Relaxed point defects in BaSnO3 (P63/mmc)

Each is one defect in a periodic cell, named by the atoms that it adds and removes. Nearby atoms may have rearranged, and its site needn't be the most stable one. Unless it was free, the lattice is the bulk crystal's, which may come from another functional.

One interstitial Sn atom (Ba18O54Sn19, charge +2), loosely relaxed in r2SCAN:
91
Lattice="8.8591 5.1148 0 0 10.2296 0 0 0 14.5832" pbc="T T T"
Ba 5.912 13.633 0.371
O 3.037 3.418 1.15
O 4.459 5.898 1.149
O 7.341 11.139 1.142
O 8.795 13.646 1.143
O 7.361 5.878 1.167
O 4.49 11.136 1.165
O 1.536 5.927 1.264
O 5.918 8.583 1.256
O 1.427 11.048 1.256
Ba 0.004 3.408 1.417
Ba 2.955 8.521 1.417
Sn 5.909 6.804 2.221
Sn 2.968 11.939 2.22
Sn 8.849 11.939 2.218
Sn 5.899 3.416 3.118
O 1.671 2.527 3.64
O 4.554 7.524 3.641
O 1.289 7.636 3.646
O 8.791 10.409 3.648
Ba 0.095 0.054 3.671
Ba 2.856 5.172 3.682
O 7.26 7.518 3.651
Ba 5.906 10.121 3.669
O 3.017 10.41 3.651
O 5.902 5.23 3.916
O 4.336 12.717 3.908
O 7.487 12.729 3.882
Sn 0.018 6.81 5.145
Sn 2.923 1.695 5.15
Sn 5.9 6.853 5.152
Ba 2.947 8.529 5.911
Ba 8.854 8.528 5.911
O 5.894 8.625 6.048
O 1.381 0.829 6.054
O 1.534 5.931 6.081
O 2.906 3.434 6.17
O 4.384 6.017 6.182
O 7.393 6.011 6.211
O 0.027 8.549 6.164
O 4.393 11.046 6.211
O 7.374 11.059 6.171
Ba 5.906 3.409 6.273
Sn 0.014 0.012 7.318
Sn 2.934 5.126 7.32
Sn 5.903 10.211 7.318
O 4.422 4.269 8.426
O 5.911 11.908 8.447
O 7.411 14.489 8.444
O 0.05 1.672 8.511
O 1.485 4.299 8.503
O 2.912 6.787 8.511
O 4.484 9.338 8.505
O 7.355 9.346 8.474
O 1.492 9.418 8.474
Ba 0.018 6.807 8.779
Ba 5.906 6.837 8.78
Ba 2.937 11.923 8.78
Sn 0.001 3.407 9.545
Sn 2.955 8.522 9.545
Sn 5.907 13.637 9.463
O 4.522 2.616 10.828
O 5.905 5.003 10.828
O 7.285 12.84 10.834
Ba 2.923 5.13 10.915
Ba 0.027 10.244 10.915
Ba 5.906 10.195 10.913
O 1.366 2.635 10.967
O 4.304 7.724 10.968
O 7.504 7.727 10.96
O 1.582 7.756 10.96
O 2.969 10.095 10.959
O 8.844 10.095 10.96
Sn 5.904 3.41 12.128
Sn 2.951 8.524 12.371
Sn 8.858 8.524 12.371
Ba 2.925 1.689 13.051
Ba 0.025 6.804 13.051
Ba 5.905 6.848 13.051
O 4.331 4.32 13.186
O 7.481 4.323 13.182
O 5.896 11.816 13.181
O 1.461 4.298 13.447
O 2.906 6.812 13.446
O 7.354 9.347 13.438
O 1.491 9.421 13.44
O 0.032 1.703 13.453
O 4.45 9.342 13.452
Sn 2.934 5.124 14.576
Sn 0.022 10.24 14.574
Sn 5.907 10.203 14.574

One interstitial Sn atom (Ba18O54Sn19, charge +3, atomic moments summing to 0.9 μB), loosely relaxed in r2SCAN:
91
Lattice="8.8591 5.1148 0 0 10.2296 0 0 0 14.5832" pbc="T T T"
Ba 5.905 13.629 0.946
O 3.119 3.411 1.131
O 4.346 6.077 1.121
O 0.199 8.483 1.054
O 4.362 10.897 1.134
O 1.341 0.92 1.209
O 1.472 5.759 1.218
O 7.354 5.769 1.201
O 6.07 8.559 1.174
O 7.267 11.175 1.174
Ba 0.004 3.393 1.352
Ba 2.959 8.507 1.363
Sn 0.029 6.793 2.125
Sn 5.91 6.822 2.139
Sn 2.937 11.905 2.133
O 7.619 12.967 3.407
O 5.654 5.219 3.493
O 4.455 12.518 3.455
O 1.76 2.605 3.618
Ba 2.825 5.199 3.615
O 7.281 7.4 3.635
O 1.331 7.555 3.632
O 4.601 7.592 3.627
Ba 5.891 10.059 3.591
Ba 0.147 10.3 3.615
O 8.672 10.453 3.638
O 2.931 10.416 3.654
Sn 5.924 13.615 4.04
Sn 2.945 1.713 5.089
Sn 0 6.829 5.082
Sn 5.896 6.829 5.09
Ba 2.95 8.535 5.88
Ba 8.848 8.531 5.872
O 3.211 3.491 6.023
O 6.036 8.605 6.031
O 7.167 11.315 6.009
O 1.335 0.975 6.05
O 7.289 5.739 6.073
O 1.438 5.826 6.069
O 0.061 8.551 6.119
O 4.379 6.056 6.161
O 4.364 11.032 6.18
Ba 5.895 3.443 6.801
Sn 0.008 0.018 7.291
Sn 2.933 5.127 7.293
Sn 5.906 10.231 7.28
O 1.558 4.121 8.398
O 8.713 6.815 8.419
O 4.539 9.257 8.448
O 1.543 9.507 8.416
O 7.476 9.512 8.362
O 2.801 6.798 8.451
O 4.4 4.374 8.633
O 5.834 11.869 8.622
O 7.498 14.452 8.63
Ba 0.019 6.824 8.822
Ba 5.898 6.84 8.823
Ba 2.942 11.921 8.819
Sn 2.957 8.528 9.503
Sn 8.858 8.53 9.49
Sn 5.909 13.639 9.701
O 1.312 2.553 10.908
O 0.082 4.981 10.893
O 4.267 7.662 10.917
O 1.549 7.818 10.911
O 7.453 7.819 10.899
O 3.041 10.097 10.904
Ba 0.021 0.02 10.952
O 4.496 2.68 11.014
O 5.984 4.995 11.012
Ba 2.927 5.129 10.952
Ba 5.904 10.206 10.95
O 7.241 12.779 11.019
Sn 2.95 8.527 12.326
Sn 8.855 8.526 12.319
Sn 5.904 3.409 12.39
Ba 2.936 1.698 13.082
Ba 0.016 6.813 13.082
Ba 5.901 6.839 13.083
O 1.548 4.176 13.38
O 4.471 4.388 13.406
O 2.801 6.811 13.402
O 8.727 6.818 13.416
O 4.525 9.268 13.369
O 1.525 9.54 13.353
O 7.426 9.5 13.377
O 5.775 11.92 13.43
O 7.456 14.404 13.415
Sn 2.944 5.113 14.55
Sn 0.014 10.223 14.551
Sn 5.906 10.207 14.55

O in place of one Ba atom (Ba17O55Sn18, charge -2), relaxed in r2SCAN:
90
Lattice="8.8591 5.1148 0 0 10.2296 0 0 0 14.5832" pbc="T T T"
Sn 2.945 5.085 0.034
Sn 8.855 15.303 0.031
O 7.228 11.344 0.634
O 1.637 10.893 1.047
O 3.154 3.384 1.131
O 4.613 5.857 1.062
O 5.781 8.495 1.086
O 0.114 8.455 1.199
O 7.491 5.799 1.317
O 4.549 11.053 1.315
O 1.85 6.1 1.383
Ba 3.033 8.524 1.501
Ba 5.959 13.633 1.525
O 7.931 10.423 1.567
Sn 2.932 1.703 2.212
Sn 6.021 6.833 2.208
Sn 0.23 6.765 2.359
Ba 0.043 0.055 3.605
O 1.631 2.42 3.65
Ba 3.012 5.035 3.613
O 4.569 7.547 3.577
Ba 6.021 10.181 3.582
O 7.554 12.609 3.59
O 4.336 2.503 3.7
O 5.978 5.224 3.698
O 7.255 7.603 3.733
O 3.026 10.353 3.684
O 1.417 7.712 3.797
O 0.281 5.286 3.914
Sn 5.88 6.816 5.067
Sn 2.963 11.937 5.072
Sn 0.02 6.866 5.161
Ba 5.888 3.414 5.802
Ba 8.858 8.527 5.766
Ba 2.971 8.555 5.815
O 4.306 5.974 6.029
O 5.765 8.615 6.042
O 8.653 13.772 6.049
O 1.392 0.847 6.059
O 2.801 3.499 6.072
O 7.277 11.096 6.054
O 7.309 6.069 6.315
O 4.37 11.175 6.311
O 1.418 6.167 6.455
Sn 0.006 0.012 7.307
Sn 2.96 5.12 7.317
Sn 5.925 10.221 7.295
O 4.529 4.175 8.283
O 1.545 9.256 8.301
O 7.461 9.289 8.339
O 0.18 1.608 8.575
O 1.611 4.252 8.614
O 3.184 6.699 8.605
O 4.543 9.37 8.554
O 6.073 11.836 8.552
O 7.51 14.496 8.587
Ba 0.014 6.791 8.807
Ba 5.953 6.808 8.78
Ba 2.978 11.92 8.752
Sn 2.981 8.496 9.511
Sn 5.932 13.624 9.511
Sn 0.029 3.385 9.565
O 4.519 2.628 10.834
O 5.873 4.969 10.923
O 1.584 7.678 10.864
O 7.498 7.692 10.892
O 2.869 10.076 10.893
O 8.79 10.08 10.949
Ba 5.867 10.223 10.918
O 1.347 2.649 11.043
Ba 2.922 5.095 10.989
Ba 8.821 5.121 10.961
O 4.313 7.781 11.013
O 7.252 12.864 10.997
Sn 2.858 8.494 12.336
Sn 5.834 3.384 12.356
Sn 8.785 8.505 12.437
Ba 8.822 11.914 13.113
Ba 2.855 1.717 13.17
Ba 5.845 6.764 13.169
O 1.243 9.309 13.241
O 7.093 9.313 13.192
O 4.253 4.263 13.255
O 8.744 6.679 13.32
O 5.644 11.828 13.259
O 1.405 4.363 13.422
O 2.889 6.772 13.398
O 7.256 4.214 13.539
O 4.167 9.442 13.5
Sn 5.755 10.154 14.495

O in place of one Ba atom (Ba17O55Sn18, charge -4), loosely relaxed in r2SCAN:
90
Lattice="8.8591 5.1148 0 0 10.2296 0 0 0 14.5832" pbc="T T T"
Sn 2.92 5.096 0.042
Sn 5.942 10.213 0.019
O 4.534 5.925 1.1
O 0.127 8.428 1.097
O 5.832 8.523 1.133
O 3.252 3.447 1.211
O 4.479 11.046 1.228
O 7.337 11.122 1.175
O 7.467 5.813 1.336
O 1.674 5.949 1.376
Ba 6.021 13.649 1.436
Ba 2.969 8.464 1.495
O 1.571 10.633 1.475
Sn 2.901 1.718 2.196
Sn 0.039 6.761 2.225
Sn 6.001 6.841 2.222
Ba 0.033 0.033 3.593
Ba 2.941 5.045 3.594
O 4.548 7.578 3.581
Ba 5.964 10.216 3.552
O 7.53 12.753 3.602
O 1.648 2.473 3.659
O 5.906 5.25 3.713
O 1.39 7.609 3.748
O 4.356 12.702 3.71
O 0.009 5.296 3.756
O 7.241 7.596 3.753
O 3.069 10.35 3.784
Sn 2.965 1.721 5.079
Sn 5.842 6.845 5.076
Sn 8.826 11.992 5.084
Ba 5.878 3.452 5.791
Ba 8.838 8.548 5.758
Ba 2.919 8.56 5.799
O 2.837 3.53 6.041
O 4.236 6.05 6.045
O 5.735 8.668 6
O 7.179 11.208 6.008
O 1.328 0.938 6.054
O 8.734 13.78 6.058
O 7.255 6.071 6.335
O 1.321 6.019 6.358
O 4.304 11.19 6.404
Sn 2.925 5.112 7.327
Sn 8.857 5.168 7.317
Sn 5.922 10.241 7.305
O 7.545 9.342 8.193
O 4.551 4.219 8.272
O 1.597 9.345 8.288
O 0.154 1.632 8.626
O 1.672 4.14 8.637
O 3.028 6.726 8.585
O 4.607 9.3 8.578
O 6.031 11.837 8.596
O 7.513 14.465 8.552
Ba 0.01 6.827 8.771
Ba 5.937 6.832 8.792
Ba 2.967 11.94 8.776
Sn 2.98 8.531 9.525
Sn 5.92 13.642 9.527
Sn 8.838 8.573 9.665
O 7.309 7.851 10.745
O 8.837 10.275 10.754
O 4.521 2.68 10.897
O 5.884 5.004 10.902
Ba 8.807 5.137 10.915
O 1.549 7.832 10.919
O 2.963 10.139 10.873
Ba 2.822 5.15 10.99
O 4.229 7.735 11.008
Ba 6.016 10.213 10.977
O 7.247 12.9 10.983
O 1.234 2.655 11.203
Sn 5.911 3.466 12.381
Sn 2.882 8.603 12.371
Sn 0.088 3.182 12.877
O 8.095 6.441 12.949
Ba 5.693 6.865 13.131
Ba 3.108 11.93 13.096
Ba 8.809 11.993 13.191
O 4.295 4.344 13.267
O 1.482 4.649 13.263
O 7.329 9.435 13.302
O 1.4 9.621 13.277
O 4.437 9.455 13.37
O 5.847 11.882 13.36
O 2.858 6.961 13.547
O 7.319 14.317 13.631
O 0.972 2.24 14.434
Sn 0.076 0.308 14.577

O in place of one Ba atom (Ba17O55Sn18, charge -1, atomic moments summing to 0.9 μB), loosely relaxed in r2SCAN:
90
Lattice="8.8591 5.1148 0 0 10.2296 0 0 0 14.5832" pbc="T T T"
Sn 2.951 5.091 0.027
Sn 0.003 10.211 0.021
O 7.31 11.134 0.843
O 3.149 3.403 1.145
O 4.606 5.874 1.066
O 5.793 8.524 1.12
O 1.647 10.888 1.055
O 0.09 8.441 1.159
O 7.498 5.816 1.312
O 4.585 11.082 1.305
O 1.834 6.098 1.38
Ba 3.046 8.529 1.486
O 8.133 10.258 1.518
Ba 5.957 13.653 1.514
Sn 2.931 1.718 2.211
Sn 6.022 6.841 2.212
Sn 0.278 6.839 2.373
O 7.547 12.582 3.534
Ba 0.032 0.1 3.616
Ba 3.017 5.029 3.622
O 4.557 7.553 3.578
Ba 5.937 10.183 3.639
O 1.626 2.427 3.652
O 5.973 5.227 3.688
O 7.241 7.62 3.737
O 3.029 10.356 3.666
O 4.335 12.731 3.696
O 0.235 5.298 3.849
O 1.415 7.729 3.824
Sn 5.866 6.813 5.065
Sn 2.957 11.933 5.069
Sn 8.844 11.978 5.156
Ba 5.865 3.424 5.823
Ba 2.957 8.543 5.843
Ba 8.849 8.526 5.781
O 4.307 5.955 6.035
O 7.254 11.087 6.033
O 8.636 13.76 6.048
O 1.386 0.841 6.054
O 2.815 3.482 6.082
O 5.761 8.604 6.053
O 7.313 6.061 6.287
O 4.374 11.147 6.275
O 1.401 6.106 6.385
Sn 2.947 5.11 7.316
Sn 8.852 5.126 7.304
Sn 5.914 10.218 7.3
O 4.501 4.184 8.328
O 1.524 9.266 8.307
O 7.446 9.307 8.353
O 6.048 11.85 8.536
O 0.151 1.62 8.562
O 1.593 4.258 8.605
O 3.135 6.717 8.568
O 4.529 9.375 8.554
O 7.487 14.5 8.575
Ba 0.013 6.792 8.799
Ba 5.933 6.806 8.767
Ba 2.965 11.921 8.753
Sn 2.967 8.5 9.504
Sn 5.926 13.62 9.527
Sn 0.021 3.392 9.563
O 5.867 4.969 10.929
O 1.573 7.671 10.869
O 7.492 7.706 10.903
O 2.861 10.074 10.887
Ba 5.875 10.224 10.91
O 4.536 12.823 10.877
O 1.348 2.658 11.036
Ba 2.937 5.094 10.968
Ba 8.822 5.123 10.953
O 4.305 7.777 10.997
O 8.789 10.088 10.951
O 7.261 12.863 10.996
Sn 2.852 8.491 12.323
Sn 5.854 3.386 12.361
Sn 8.794 8.519 12.435
Ba 2.858 1.727 13.148
Ba 5.859 6.759 13.143
Ba 8.83 11.935 13.073
O 1.255 9.318 13.246
O 7.119 9.344 13.223
O 4.266 4.244 13.269
O 8.773 6.699 13.319
O 1.398 4.381 13.436
O 2.905 6.776 13.398
O 5.793 11.86 13.373
O 7.268 4.247 13.525
O 4.167 9.461 13.464
Sn 5.728 10.129 14.481

O in place of one Ba atom (Ba17O55Sn18, charge -3, atomic moments summing to 0.9 μB), loosely relaxed in r2SCAN:
90
Lattice="8.8591 5.1148 0 0 10.2296 0 0 0 14.5832" pbc="T T T"
Sn 0.023 0.152 0.021
Sn 2.92 5.115 0.025
Sn 5.923 10.224 0.03
O 3.149 3.373 1.089
O 0.096 8.479 1.127
O 5.804 8.504 1.114
O 4.481 5.893 1.177
O 7.331 11.147 1.166
O 7.413 5.795 1.303
O 1.63 5.975 1.323
O 4.489 11.03 1.279
O 1.572 10.723 1.357
Ba 2.967 8.483 1.504
Ba 5.964 13.634 1.456
Sn 2.91 1.716 2.22
Sn 0.023 6.764 2.231
Sn 5.983 6.843 2.232
Ba 0.027 0.057 3.589
Ba 2.917 5.072 3.588
O 4.551 7.604 3.605
Ba 5.968 10.214 3.575
O 7.517 12.746 3.609
O 1.64 2.482 3.672
O 5.904 5.252 3.712
O 1.388 7.61 3.719
O 7.244 7.592 3.748
O 4.335 12.728 3.685
O 0.007 5.296 3.758
O 3.024 10.361 3.753
Sn 2.966 1.725 5.082
Sn 5.854 6.839 5.083
Sn 8.838 11.995 5.082
Ba 5.885 3.449 5.788
Ba 2.928 8.563 5.8
Ba 8.836 8.553 5.754
O 5.79 8.648 6.036
O 8.767 13.78 6.041
O 1.357 0.936 6.08
O 2.862 3.518 6.061
O 4.262 6.041 6.056
O 7.228 11.192 6.05
O 1.358 6.032 6.333
O 7.272 6.046 6.319
O 4.337 11.171 6.352
Sn 0 0.036 7.307
Sn 2.938 5.121 7.32
Sn 5.923 10.245 7.308
O 4.529 4.236 8.322
O 1.57 9.343 8.326
O 7.512 9.36 8.294
O 7.511 14.439 8.537
O 0.108 1.626 8.604
O 1.638 4.187 8.615
O 3.034 6.734 8.58
O 4.585 9.318 8.566
O 6.001 11.843 8.593
Ba 0.02 6.797 8.801
Ba 5.946 6.829 8.802
Ba 2.978 11.938 8.779
Sn 2.983 8.525 9.531
Sn 5.927 13.639 9.535
Sn 0.009 3.423 9.616
O 4.53 2.677 10.918
O 0.003 5.019 10.912
O 5.936 4.997 10.916
O 1.576 7.787 10.933
O 7.414 7.838 10.866
O 2.963 10.123 10.887
Ba 8.858 15.323 10.908
Ba 2.919 5.14 10.979
O 4.274 7.744 11.006
Ba 5.948 10.231 10.987
O 7.256 12.86 10.987
O 1.31 2.602 11.104
Sn 5.911 3.446 12.385
Sn 2.911 8.591 12.379
Sn 0.022 3.351 12.584
O 8.261 6.466 12.994
O 1.543 4.618 13.204
Ba 5.753 6.872 13.182
Ba 3.028 11.967 13.15
Ba 8.828 11.974 13.212
O 4.355 4.385 13.295
O 7.275 9.475 13.274
O 1.401 9.579 13.295
O 4.416 9.483 13.39
O 5.804 11.92 13.41
O 2.906 6.956 13.552
O 7.353 14.343 13.589
O 0.694 2.368 14.323

O in place of one Ba atom (Ba17O55Sn18, charge +1, atomic moments summing to 0.9 μB), loosely relaxed in r2SCAN:
90
Lattice="8.8591 5.1148 0 0 10.2296 0 0 0 14.5832" pbc="T T T"
O 3.078 3.299 0.984
O 5.778 8.418 0.992
O 8.855 13.568 1.109
O 7.347 5.744 1.187
O 1.576 5.962 1.222
O 1.49 10.857 1.216
O 7.265 11.084 1.24
O 4.353 5.819 1.321
Ba 2.935 8.474 1.324
O 4.487 10.929 1.3
Ba 5.92 13.588 1.325
Sn 5.924 6.784 2.095
Sn 2.928 11.898 2.094
Sn 8.857 11.826 2.199
O 0.007 3.101 2.744
O 1.13 2.639 3.378
O 7.752 7.748 3.371
Ba 0.001 10.086 3.535
O 4.03 2.619 3.595
Ba 2.88 5.162 3.584
O 1.377 7.588 3.628
O 4.834 7.738 3.602
Ba 5.978 10.276 3.581
O 7.487 12.714 3.639
O 6.122 5.433 3.698
O 2.744 10.544 3.701
O 8.852 10.389 3.772
Sn 0.004 6.875 5.081
Sn 5.854 6.837 5.154
Sn 3.017 11.949 5.154
Ba 5.964 3.443 5.884
O 2.854 3.556 5.93
Ba 2.907 8.556 5.885
O 6.032 8.673 5.928
O 0.017 8.711 5.954
Ba 0.007 3.491 6.076
O 4.321 6.028 6.082
O 4.56 11.137 6.064
O 1.464 0.997 6.179
O 1.489 6.077 6.211
O 7.422 6.107 6.154
O 7.394 11.203 6.239
Sn 0.004 0.023 7.294
Sn 2.934 5.111 7.302
Sn 5.933 10.227 7.301
O 4.431 4.162 8.324
O 4.427 9.272 8.31
O 1.486 4.176 8.415
O 1.474 9.296 8.369
O 7.37 9.292 8.427
O 7.382 14.403 8.35
O 2.99 6.692 8.572
O 8.852 6.706 8.586
O 5.856 11.805 8.576
Ba 0.005 6.795 8.807
Ba 5.925 6.798 8.841
Ba 2.937 11.916 8.842
Sn 2.964 8.491 9.501
Sn 5.9 13.606 9.501
Sn 0.002 3.377 9.578
O 4.528 2.639 10.936
O 0.005 4.976 10.901
O 5.914 4.971 10.855
O 1.608 7.728 10.937
O 4.337 7.749 10.927
O 2.958 10.085 10.856
O 7.258 12.84 10.926
O 1.369 2.618 10.963
Ba 2.95 5.108 10.962
O 7.497 7.735 10.97
Ba 0.005 10.218 10.977
Ba 5.918 10.224 10.971
Sn 5.901 3.418 12.337
Sn 2.97 8.531 12.337
Sn 0.006 3.419 12.42
Ba 2.946 1.707 13.089
Ba 0.003 6.824 13.142
Ba 5.926 6.827 13.089
O 1.569 4.382 13.244
O 0.013 1.632 13.342
O 4.44 9.497 13.333
O 7.314 9.5 13.262
O 7.43 14.516 13.329
O 4.45 4.392 13.354
O 1.461 9.406 13.355
O 3.012 6.86 13.489
O 5.865 11.976 13.488
Sn 2.932 5.082 14.574
Sn 0.002 10.222 14.559
Sn 5.932 10.198 14.573

O in place of one Sn atom (Ba18O55Sn17, charge -2), loosely relaxed in r2SCAN:
90
Lattice="8.8591 5.1148 0 0 10.2296 0 0 0 14.5832" pbc="T T T"
Sn 3.001 5.19 -0.001
Sn 5.758 10.276 0.016
Sn 8.813 15.289 -0.001
Ba 8.759 8.487 0.912
O 1.324 5.794 1.035
O 2.985 3.455 1.118
O 7.255 11.249 1.148
O 1.412 0.888 1.177
O 7.328 5.883 1.234
O 4.247 6.11 1.302
O 0.116 8.576 1.273
O 5.986 8.599 1.292
O 4.426 11.011 1.339
Ba 5.877 3.426 1.444
Ba 2.934 8.583 1.483
Sn 2.894 1.745 2.234
Sn 8.831 11.9 2.22
Sn 5.887 6.846 2.275
Ba 2.902 5.077 3.641
Ba 8.836 5.14 3.618
O 5.801 5.242 3.627
O 1.399 7.509 3.645
Ba 5.923 10.208 3.641
O 2.886 10.366 3.632
O 8.786 10.358 3.614
O 1.624 2.55 3.682
O 7.278 7.528 3.737
O 4.573 7.688 3.731
O 4.312 12.707 3.683
O 7.536 12.782 3.682
Sn 0.001 6.786 5.058
Sn 5.887 6.77 5.099
Sn 2.962 11.887 5.073
Ba 0.001 3.373 5.839
Ba 2.95 8.497 5.834
Ba 5.889 13.589 5.829
O 4.3 5.884 6
O 1.377 10.999 5.972
O 7.311 11.009 6.022
O 7.315 5.715 6.087
O 1.445 5.797 6.098
O 4.437 10.895 6.093
O 0.071 8.431 6.247
O 2.966 3.313 6.262
O 6.003 8.422 6.302
Sn 2.95 5.098 7.328
Sn 0.02 10.239 7.301
Sn 5.981 10.218 7.352
O 8.794 6.949 8.215
O 2.976 6.917 8.32
O 5.917 12.037 8.317
O 1.583 9.55 8.447
O 4.526 4.405 8.467
O 4.587 9.424 8.605
O 7.536 9.65 8.622
O 7.548 14.512 8.61
O 1.559 4.404 8.666
Ba 5.963 6.84 8.708
Ba 0.064 6.86 8.712
Ba 3.017 11.955 8.713
Sn 2.994 8.556 9.521
Sn 5.967 13.641 9.542
Sn 0.061 3.311 9.694
O 1.475 2.299 10.643
O 7.343 7.727 10.691
O 1.574 7.766 10.836
O 4.517 2.707 10.883
Ba 3.117 5.165 10.887
Ba 0.009 0.078 10.996
O 6.024 4.951 10.978
O 4.292 7.674 10.958
O 3.055 10.05 10.986
Ba 5.962 10.162 11.019
O 7.215 12.712 10.98
O 0.393 4.92 11.262
Sn 5.838 3.397 12.382
Sn 2.905 8.466 12.36
O 0.472 4.244 12.563
Ba 2.711 1.654 12.934
O 1.858 4.116 13.04
Ba 6.179 6.993 12.965
Ba 8.752 11.922 13.179
O 2.707 6.743 13.349
O 1.359 9.322 13.336
O 4.49 4.51 13.412
O 8.76 6.647 13.422
O 7.096 9.531 13.395
O 5.503 11.953 13.43
O 4.261 9.248 13.611
O 7.344 14.256 13.559

O in place of one Sn atom (Ba18O55Sn17, charge -4), loosely relaxed in r2SCAN:
90
Lattice="8.8591 5.1148 0 0 10.2296 0 0 0 14.5832" pbc="T T T"
Sn 3.038 5.132 0.035
Sn 5.831 10.275 0.013
Sn 8.842 15.258 0.018
Ba 0.003 3.398 0.828
O 1.433 0.945 1.169
O 1.461 5.864 1.234
O 7.294 11.246 1.19
O 3.172 3.466 1.307
O 7.361 5.834 1.261
O 4.291 6.098 1.323
O 6.039 8.57 1.268
Ba 2.969 8.527 1.432
O 0.187 8.611 1.362
O 4.453 10.922 1.357
Ba 5.919 13.644 1.457
Sn 2.949 1.705 2.257
Sn 0.009 6.798 2.262
Sn 5.927 6.832 2.27
Ba 0.001 0.032 3.639
Ba 2.905 5.058 3.642
Ba 5.949 10.169 3.644
O 1.664 2.529 3.7
O 5.801 5.222 3.652
O 1.419 7.501 3.723
O 7.299 7.497 3.75
O 4.594 7.678 3.707
O 2.869 10.324 3.656
O 8.769 10.353 3.666
O 4.382 12.595 3.727
O 7.556 12.798 3.687
Sn 5.883 6.758 5.094
Sn 2.966 11.865 5.088
Sn 8.849 11.893 5.082
Ba 2.95 8.475 5.845
Ba 8.857 8.474 5.93
Ba 5.886 13.579 5.855
O 1.365 0.814 6.027
O 4.266 5.941 6.022
O 7.239 11.099 6.031
O 7.294 5.712 6.111
O 1.408 5.785 6.146
O 4.398 10.868 6.147
O 3.051 3.338 6.181
O 5.964 8.444 6.224
O 0.079 8.467 6.193
Sn 2.949 5.064 7.334
Sn 0.001 10.194 7.315
Sn 5.957 10.192 7.361
O 8.741 6.847 8.271
O 4.553 4.381 8.424
O 2.926 6.84 8.392
O 1.579 9.488 8.434
O 7.581 9.484 8.37
O 5.872 11.955 8.438
O 1.618 4.153 8.528
O 4.569 9.334 8.592
O 7.525 14.43 8.585
Ba 0.053 6.792 8.705
Ba 5.932 6.822 8.73
Ba 2.984 11.929 8.739
Sn 5.918 3.427 9.578
Sn 2.967 8.513 9.55
Sn 0.018 3.261 9.68
O 1.419 2.225 10.658
O 7.266 7.76 10.674
O 4.455 2.758 10.942
O 0.487 4.798 10.932
O 1.568 7.762 10.907
O 8.254 10.872 10.868
O 5.972 5.011 10.988
Ba 3.04 5.12 11.045
Ba 8.848 5.113 11.019
O 4.268 7.654 10.961
O 3.003 10.048 10.978
O 7.142 12.877 11.019
Ba 5.844 10.181 11.058
Sn 5.878 3.418 12.438
Sn 2.933 8.489 12.383
Ba 2.622 1.798 12.944
Ba 6.171 7.017 12.962
Ba 0.039 6.559 13.136
O 8.73 6.589 13.398
O 2.852 6.8 13.439
O 1.475 9.368 13.435
O 7.246 9.547 13.442
O 1.734 4.203 13.48
O 4.662 4.568 13.523
O 4.404 9.252 13.522
O 5.486 11.956 13.467
O 7.471 14.132 13.584

O in place of one Sn atom (Ba18O55Sn17, charge -6), loosely relaxed in r2SCAN:
90
Lattice="8.8591 5.1148 0 0 10.2296 0 0 0 14.5832" pbc="T T T"
O 1.382 0.939 1.067
O 3.112 3.434 1.146
O 1.449 5.84 1.073
O 6.029 8.559 1.066
O 7.332 5.816 1.157
O 7.28 11.202 1.153
Ba 2.955 8.527 1.31
Ba 5.907 3.409 1.392
O 4.232 6.069 1.366
O 0.195 8.639 1.358
O 4.438 10.858 1.36
Ba 8.858 8.524 1.532
Sn 0.026 6.806 2.171
Sn 5.906 6.847 2.169
Sn 2.929 11.919 2.168
O 1.654 2.58 3.589
Ba 2.934 5.089 3.6
Ba 8.849 5.139 3.598
O 5.805 5.271 3.607
O 1.451 7.446 3.608
O 7.314 7.507 3.594
O 4.639 7.76 3.605
Ba 5.936 10.225 3.599
O 2.771 10.366 3.605
O 8.75 10.371 3.593
O 4.346 12.621 3.605
O 7.568 12.797 3.603
Sn 2.927 1.709 5.013
Sn 0.008 6.795 5.013
Sn 5.922 6.838 5.016
Ba 5.904 3.411 5.821
Ba 2.953 8.524 5.806
O 4.252 6.086 5.905
O 0.188 8.611 5.911
O 4.407 10.871 5.914
O 3.164 3.435 6.035
O 7.298 5.766 6.036
O 7.246 11.253 6.027
O 1.375 0.989 6.069
O 1.404 5.818 6.08
O 6.069 8.537 6.077
Ba 0 3.41 6.439
Sn 3.049 5.141 7.246
Sn 5.836 10.298 7.246
Sn 8.836 15.25 7.246
O 4.712 4.588 8.328
O 2.857 6.865 8.329
O 4.451 9.266 8.337
O 1.573 9.443 8.321
O 5.487 12.011 8.335
O 7.536 14.089 8.344
O 1.749 4.241 8.414
O 8.708 6.599 8.411
O 7.272 9.621 8.405
Ba 6.145 7.02 8.848
Ba 2.66 1.812 8.853
Ba 0.058 6.509 8.852
Sn 2.955 8.525 9.446
Sn 5.907 3.41 9.486
Ba 3.018 5.155 10.757
Ba 0.004 10.157 10.766
Ba 5.845 10.271 10.761
O 4.472 2.82 10.907
O 6.112 4.948 10.906
O 4.274 7.706 10.87
O 1.583 7.792 10.865
O 3.007 10.078 10.863
O 7.138 12.695 10.909
O 1.389 2.29 10.981
O 0.272 5.17 10.977
O 7.193 7.882 10.977
Sn 8.856 8.522 11.822
Sn 2.953 8.528 12.3
Sn 5.909 3.41 12.399
O 2.295 4.305 12.958
O 8.46 6.1 12.963
O 6.956 10.061 12.966
Ba 2.609 1.726 13.146
Ba 0.162 6.516 13.139
Ba 6.082 7.107 13.14
O 3.066 6.92 13.482
O 1.493 9.249 13.458
O 4.302 9.432 13.464
O 4.988 4.73 13.635
O 5.224 12.181 13.632
O 7.511 13.772 13.637
O 0.018 3.406 13.765
Sn 3.157 5.136 14.481
Sn 5.79 10.396 14.479
Sn 8.772 15.162 14.478
